Relaxed structures from a DFT study of the reaction O-H* + Hf(NMe2)4 → O-Hf(NMe2)3* + HNMe2 (first ligand exchange) on hydroxylated monoclinic HfO2(001), with 7.6 bridging OH per nm²

They can include metastable forms and reference structures, such as a clean host or a free molecule. Learned potentials proposed many of the starting structures, and made any amorphous part.

A slab (C6H33Hf33N3O72), relaxed in r2SCAN+rVV10 with the first 36 atoms held:
147
Lattice="10.179 0 0 0 10.3684 0 0 0 32.5" pbc="T T F"
H 3.292 1.962 6
H 8.381 1.962 6.001
H 3.289 7.146 6
H 8.379 7.145 6
O 3.831 1.323 6.473
O 8.92 1.323 6.473
O 3.829 6.508 6.472
O 8.919 6.507 6.472
H 0.565 0.193 6.641
H 5.654 0.192 6.641
H 0.564 5.377 6.64
H 5.653 5.374 6.643
O 4.339 3.886 6.775
O 9.429 3.885 6.775
O 4.34 9.069 6.774
O 9.429 9.069 6.774
O 1.188 0.791 7.1
O 6.277 0.791 7.099
O 1.187 5.975 7.099
O 6.276 5.973 7.1
Hf 2.993 4.966 7.691
Hf 8.083 4.966 7.691
Hf 2.994 10.15 7.691
Hf 8.083 10.15 7.691
Hf 5.069 2.405 7.925
Hf 10.159 2.406 7.925
Hf 5.069 7.59 7.924
Hf 10.158 7.59 7.924
O 1.733 3.438 8.218
O 6.823 3.437 8.218
O 1.733 8.621 8.218
O 6.823 8.621 8.218
O 3.591 1.225 9.029
O 8.681 1.225 9.029
O 3.591 6.409 9.028
O 8.681 6.409 9.028
O 4.037 3.887 9.31
O 9.12 3.888 9.32
O 4.033 9.071 9.307
O 9.125 9.071 9.307
O 0.817 1.642 9.831
O 5.9 1.651 9.835
O 0.812 6.825 9.837
O 5.906 6.83 9.837
Hf 2.464 2.772 10.2
Hf 7.546 2.778 10.209
Hf 2.462 7.953 10.196
Hf 7.557 7.956 10.202
Hf 4.695 0.218 10.65
Hf 9.789 0.219 10.651
Hf 4.715 5.396 10.658
Hf 9.784 5.401 10.662
O 1.293 4.257 10.941
O 1.292 9.441 10.941
O 6.392 9.453 10.927
O 6.401 4.266 10.96
O 3.125 1.327 11.596
O 8.216 1.329 11.596
O 3.137 6.509 11.59
O 8.213 6.509 11.62
O 3.626 3.836 11.869
O 8.712 3.843 11.904
O 3.612 9.026 11.863
O 8.714 9.01 11.863
O 0.351 0.903 12.532
O 5.452 0.905 12.521
O 0.359 6.082 12.537
O 5.457 6.08 12.542
Hf 2.05 4.936 12.811
Hf 2.042 10.128 12.812
Hf 7.157 10.15 12.789
Hf 7.168 4.959 12.864
Hf 4.266 7.573 13.244
Hf 4.293 2.398 13.265
Hf 9.375 2.405 13.295
Hf 9.369 7.568 13.286
O 0.866 3.493 13.619
O 5.978 3.49 13.611
O 0.848 8.683 13.625
O 5.935 8.707 13.582
O 2.692 6.455 14.143
O 2.708 1.272 14.16
O 7.792 1.286 14.175
O 7.797 6.483 14.238
O 3.172 3.931 14.421
O 3.164 9.123 14.427
O 8.26 9.149 14.391
O 8.296 3.986 14.512
O 4.98 6.954 15.212
O 10.089 1.727 15.264
O 4.991 1.762 15.258
O 10.081 6.935 15.31
Hf 6.723 7.991 15.442
Hf 1.676 2.738 15.525
Hf 6.775 2.753 15.526
Hf 1.681 7.946 15.537
Hf 3.73 0.221 15.775
Hf 8.821 0.18 15.794
Hf 3.75 5.395 15.75
Hf 8.859 5.431 15.986
O 0.475 4.323 16.324
O 5.557 4.398 16.275
O 0.484 9.573 16.336
O 5.543 9.604 16.301
O 2.396 1.297 16.723
O 7.47 1.264 16.718
H 6.159 5.053 16.688
O 2.467 6.51 16.681
H 6.185 10.234 16.697
O 7.279 6.483 16.768
H 1.092 10.185 16.797
H 1.061 4.839 16.903
O 7.98 8.956 16.9
O 7.933 3.804 17.023
O 2.904 3.864 16.988
O 2.918 9.045 17.002
H 3.445 3.215 17.445
H 3.501 8.384 17.389
H 8.423 3.143 17.517
H 0.86 7.408 18.295
N 9.391 6.07 18.391
Hf 7.967 7.708 18.444
H 9.342 0.347 18.541
H 1.312 5.746 18.673
H 4.361 6.546 18.678
H 5.787 5.491 18.76
C 0.543 6.513 18.83
H 9.58 4.113 19.223
H 7.925 4.735 19.17
C 5.282 6.326 19.249
C 8.964 5.019 19.331
N 6.151 7.478 19.36
C 9.542 10.311 19.538
H 4.572 8.876 19.588
N 8.873 9.047 19.713
H 0.455 10.234 19.658
H 0.536 6.755 19.9
C 5.499 8.551 20.088
H 4.953 5.974 20.239
H 6.159 9.418 20.164
H 9.184 0.693 20.26
H 9.082 5.355 20.371
H 5.223 8.239 21.107
C 8.947 8.608 21.094
H 8.436 7.645 21.229
H 9.985 8.48 21.438
H 8.461 9.323 21.776

A slab (C6H33Hf33N3O72), relaxed in r2SCAN+rVV10 with the first 36 atoms held:
147
Lattice="10.179 0 0 0 10.3684 0 0 0 32.5" pbc="T T F"
H 3.292 1.962 6
H 8.381 1.962 6.001
H 3.289 7.146 6
H 8.379 7.145 6
O 3.831 1.323 6.473
O 8.92 1.324 6.473
O 3.829 6.508 6.472
O 8.919 6.507 6.472
H 0.565 0.193 6.641
H 5.654 0.192 6.641
H 0.564 5.377 6.64
H 5.653 5.374 6.643
O 4.339 3.886 6.775
O 9.429 3.885 6.775
O 4.34 9.07 6.774
O 9.429 9.07 6.774
O 1.188 0.791 7.1
O 6.277 0.791 7.099
O 1.187 5.975 7.099
O 6.276 5.973 7.1
Hf 2.993 4.966 7.691
Hf 8.083 4.966 7.691
Hf 2.994 10.15 7.691
Hf 8.083 10.15 7.691
Hf 5.069 2.406 7.925
Hf 10.158 2.406 7.924
Hf 5.069 7.59 7.924
Hf 10.158 7.59 7.924
O 1.733 3.438 8.218
O 6.823 3.437 8.218
O 1.733 8.621 8.218
O 6.823 8.621 8.218
O 3.591 1.225 9.029
O 8.681 1.225 9.029
O 3.592 6.409 9.028
O 8.681 6.409 9.028
O 4.035 3.885 9.308
O 9.123 3.887 9.308
O 4.032 9.072 9.318
O 9.126 9.072 9.315
O 0.813 1.648 9.844
O 5.904 1.639 9.832
O 0.812 6.835 9.834
O 5.908 6.824 9.829
Hf 2.467 2.771 10.203
Hf 7.552 2.767 10.196
Hf 2.455 7.965 10.209
Hf 7.553 7.955 10.2
Hf 4.698 5.403 10.65
Hf 9.788 5.402 10.648
Hf 4.696 0.219 10.658
Hf 9.805 0.211 10.666
O 6.377 4.247 10.946
O 1.302 4.264 10.932
O 6.387 9.444 10.944
O 1.312 9.455 10.959
O 3.13 1.324 11.607
O 8.224 1.329 11.6
O 3.128 6.516 11.594
O 8.218 6.51 11.589
O 3.623 3.826 11.871
O 8.705 3.844 11.864
O 3.626 9.035 11.897
O 8.712 9.021 11.88
O 5.458 0.906 12.533
O 0.363 6.082 12.521
O 5.446 6.089 12.518
O 0.355 0.887 12.564
Hf 2.058 4.945 12.805
Hf 7.13 4.944 12.812
Hf 7.14 10.128 12.809
Hf 2.085 10.148 12.874
Hf 9.37 2.412 13.25
Hf 4.265 2.377 13.286
Hf 4.275 7.588 13.271
Hf 9.387 7.573 13.263
O 0.851 3.508 13.599
O 0.89 8.672 13.603
O 5.965 8.674 13.603
O 5.935 3.5 13.653
O 7.817 6.442 14.146
O 2.711 1.308 14.194
O 7.784 1.281 14.176
O 2.704 6.468 14.16
O 8.248 3.938 14.424
O 3.166 3.95 14.413
O 8.27 9.119 14.447
O 3.213 9.155 14.514
O 5.028 6.867 15.203
O 5.005 1.734 15.314
O 10.038 1.8 15.256
O 10.092 6.942 15.255
Hf 1.673 2.738 15.519
Hf 6.758 2.749 15.515
Hf 6.717 7.941 15.51
Hf 1.694 7.954 15.517
Hf 8.879 0.216 15.719
Hf 3.737 5.386 15.766
Hf 8.837 5.404 15.767
Hf 3.83 0.202 16.057
O 0.489 9.625 16.233
O 0.46 4.399 16.323
O 5.574 4.392 16.322
O 5.607 9.402 16.382
H 1.121 10.298 16.608
O 2.238 1.24 16.706
H 1.093 5.014 16.748
O 2.398 6.458 16.703
O 7.536 6.523 16.714
O 7.448 1.186 16.752
H 6.189 4.997 16.779
O 2.898 3.826 16.936
O 7.985 3.808 16.965
O 2.82 8.966 17.043
O 8.125 9.081 17.066
H 3.422 3.218 17.462
H 8.537 3.228 17.494
H 8.609 8.342 17.451
H 3.198 8.262 17.575
H 5.219 2.69 17.977
H 4.786 7.549 18.064
Hf 6.544 10.119 18.186
N 4.573 0.682 18.328
H 9.339 1.437 18.459
C 4.706 2.087 18.729
H 5.874 6.365 18.781
H 3.714 2.518 18.935
C 5.357 7.319 18.968
H 2.648 0.418 19.18
C 3.678 0.075 19.335
N 6.302 8.376 19.265
H 3.69 9.359 19.291
C 8.923 1.504 19.47
N 7.704 0.744 19.588
H 5.27 2.195 19.665
H 8.776 2.573 19.705
H 4.644 7.151 19.791
H 7.777 6.994 19.876
H 9.703 1.137 20.155
C 7.262 7.895 20.244
H 3.993 0.366 20.346
H 8.013 8.656 20.456
C 7.229 0.773 20.96
H 6.319 0.175 21.071
H 6.774 7.621 21.192
H 7 1.799 21.29
H 7.974 0.369 21.664

A slab (C6H33Hf33N3O72), relaxed in r2SCAN+rVV10 with the first 36 atoms held:
147
Lattice="10.179 0 0 0 10.3684 0 0 0 32.5" pbc="T T F"
H 3.292 1.962 6
H 8.381 1.962 6.001
H 3.289 7.146 6
H 8.379 7.145 6
O 3.831 1.323 6.473
O 8.92 1.324 6.473
O 3.829 6.508 6.472
O 8.919 6.507 6.472
H 0.565 0.193 6.641
H 5.654 0.192 6.641
H 0.564 5.377 6.64
H 5.653 5.374 6.643
O 4.339 3.886 6.775
O 9.429 3.885 6.775
O 4.34 9.07 6.774
O 9.429 9.07 6.774
O 1.188 0.791 7.1
O 6.277 0.791 7.099
O 1.187 5.975 7.099
O 6.276 5.973 7.1
Hf 2.993 4.966 7.691
Hf 8.083 4.966 7.691
Hf 2.994 10.15 7.691
Hf 8.083 10.15 7.691
Hf 5.069 2.406 7.925
Hf 10.158 2.406 7.924
Hf 5.069 7.59 7.924
Hf 10.158 7.59 7.924
O 1.733 3.438 8.218
O 6.823 3.437 8.218
O 1.733 8.621 8.218
O 6.823 8.621 8.218
O 3.591 1.225 9.029
O 8.681 1.225 9.029
O 3.592 6.409 9.028
O 8.681 6.409 9.028
O 4.031 3.888 9.317
O 9.127 3.887 9.313
O 4.034 9.072 9.308
O 9.125 9.07 9.308
O 0.814 1.643 9.828
O 5.902 1.651 9.841
O 0.82 6.82 9.832
O 5.899 6.834 9.843
Hf 2.456 2.774 10.205
Hf 7.552 2.776 10.203
Hf 2.466 7.953 10.199
Hf 7.555 7.954 10.2
Hf 9.785 0.218 10.649
Hf 4.697 0.22 10.652
Hf 4.704 5.398 10.659
Hf 9.801 5.396 10.661
O 6.397 4.272 10.936
O 1.297 9.444 10.934
O 6.387 9.449 10.934
O 1.299 4.249 10.974
O 3.126 1.331 11.588
O 8.216 1.327 11.596
O 3.13 6.508 11.607
O 8.224 6.508 11.599
O 3.622 3.845 11.89
O 8.714 3.838 11.879
O 3.621 9.014 11.863
O 8.707 9.021 11.868
O 0.372 0.918 12.513
O 0.374 6.091 12.534
O 5.444 6.062 12.549
O 5.425 0.881 12.55
Hf 7.151 4.944 12.832
Hf 2.06 10.139 12.796
Hf 7.127 10.116 12.813
Hf 2.078 4.968 12.855
Hf 4.284 2.42 13.281
Hf 9.362 2.385 13.259
Hf 4.289 7.578 13.266
Hf 9.354 7.563 13.261
O 5.991 3.458 13.584
O 5.966 8.65 13.604
O 0.85 8.696 13.604
O 0.841 3.535 13.657
O 2.705 1.287 14.147
O 7.789 1.263 14.158
O 7.799 6.444 14.175
O 2.722 6.502 14.2
O 3.185 9.133 14.409
O 8.255 9.109 14.428
O 8.289 3.931 14.455
O 3.188 3.994 14.476
O 10.066 1.712 15.229
O 10.078 6.927 15.236
O 4.978 1.79 15.283
O 4.994 6.959 15.302
Hf 6.785 2.735 15.52
Hf 1.602 2.775 15.515
Hf 1.646 7.945 15.464
Hf 6.794 7.9 15.545
Hf 3.746 0.217 15.737
Hf 8.81 0.184 15.778
Hf 8.915 5.326 15.843
Hf 3.823 5.438 15.919
O 5.644 4.403 16.204
O 0.462 9.605 16.297
O 5.591 9.598 16.251
O 0.473 4.299 16.528
H 1.103 10.314 16.553
O 2.336 1.229 16.676
O 7.471 1.264 16.717
H 6.241 4.985 16.72
O 2.179 6.393 16.683
O 7.538 6.429 16.721
H 6.196 10.218 16.709
O 2.954 3.677 16.923
O 2.914 8.988 16.891
O 7.977 3.797 17.021
O 8.002 8.998 16.989
H 3.427 2.98 17.386
H 8.515 3.126 17.451
H 8.534 8.353 17.465
H 2.526 9.211 17.742
H 0.391 7.883 17.988
Hf 1.658 4.977 18.186
N 3.898 5.532 18.339
H 3.435 7.577 18.489
H 4.831 3.628 18.593
H 5.143 7.212 18.747
H 10.012 2.029 18.899
H 5.865 5.001 18.937
C 4.117 6.858 18.928
C 4.833 4.632 19.019
C 0.178 7.64 19.029
H 9.589 3.734 19.192
H 9.28 7.8 19.203
H 2.157 1.301 19.297
N 1.473 3.297 19.374
N 0.561 6.286 19.354
C 0.076 2.921 19.506
H 0.702 8.382 19.656
H 3.374 2.501 19.771
C 2.32 2.235 19.858
H 3.965 6.841 20.017
H 4.602 4.549 20.091
H 9.988 2.684 20.547
C 0.134 5.999 20.716
H 9.217 6.04 20.811
H 2.126 2.02 20.92
H 0.476 5.015 21.033
H 0.546 6.741 21.416
